Relaxed structures from a DFT study of the etch step CH3F(g) → CH3 (on 1 Pd) + F (on 3 Pd) (CH3F breaking its C-F bond) on bare Pd(111)

They can include metastable forms and reference structures, such as a clean host or a free molecule. Learned potentials proposed many of the starting structures, and made any amorphous part.

A slab (CFH3Pd64, net moment 25 μB), relaxed in r2SCAN+rVV10 with the first 32 atoms held:
69
Lattice="11.0037 0 0 -5.5019 9.5295 0 0 0 22.5" pbc="T T F"
Pd 0 1.589 6
Pd 2.751 1.589 6
Pd 5.503 1.589 6
Pd 8.254 1.589 6
Pd -1.375 3.971 6
Pd 1.375 3.971 6
Pd 4.127 3.971 6
Pd 6.878 3.971 6
Pd -2.751 6.354 6
Pd 0 6.354 6
Pd 2.751 6.354 6
Pd 5.503 6.354 6
Pd -4.127 8.736 6
Pd -1.376 8.736 6
Pd 1.375 8.736 6
Pd 4.127 8.736 6
Pd 1.375 0.794 8.246
Pd 4.127 0.794 8.246
Pd 6.878 0.794 8.246
Pd 9.629 0.794 8.246
Pd 0 3.177 8.246
Pd 2.751 3.177 8.246
Pd 5.503 3.177 8.246
Pd 8.254 3.177 8.246
Pd -1.375 5.559 8.246
Pd 1.375 5.559 8.246
Pd 4.127 5.559 8.246
Pd 6.878 5.559 8.246
Pd -2.751 7.942 8.246
Pd 0 7.942 8.246
Pd 2.751 7.942 8.246
Pd 5.503 7.942 8.246
Pd 0.002 0 10.475
Pd 2.752 0 10.473
Pd 5.504 0.001 10.472
Pd 8.256 0 10.473
Pd -1.373 2.382 10.474
Pd 1.377 2.382 10.474
Pd 4.128 2.382 10.475
Pd 6.88 2.382 10.475
Pd -2.749 4.764 10.475
Pd 0.002 4.767 10.48
Pd 2.753 4.764 10.474
Pd 5.504 4.764 10.475
Pd -4.124 7.147 10.474
Pd -1.372 7.145 10.477
Pd 1.375 7.145 10.477
Pd 4.129 7.147 10.474
Pd 0.003 1.585 12.729
Pd 2.754 1.587 12.73
Pd 5.505 1.589 12.73
Pd 8.256 1.587 12.73
Pd -1.376 3.963 12.726
Pd 1.382 3.963 12.726
Pd 4.131 3.968 12.729
Pd 6.879 3.968 12.73
Pd 0.002 6.348 12.741
Pd -2.753 6.351 12.727
Pd 2.76 6.351 12.725
Pd 5.505 6.352 12.73
Pd -4.124 8.735 12.731
Pd -1.376 8.74 12.722
Pd 1.383 8.741 12.721
Pd 4.131 8.734 12.731
F 0.03 6.526 15.311
H 1.303 8.103 15.415
H -0.447 8.493 15.448
C 0.324 7.805 15.802
H 0.334 7.752 16.89
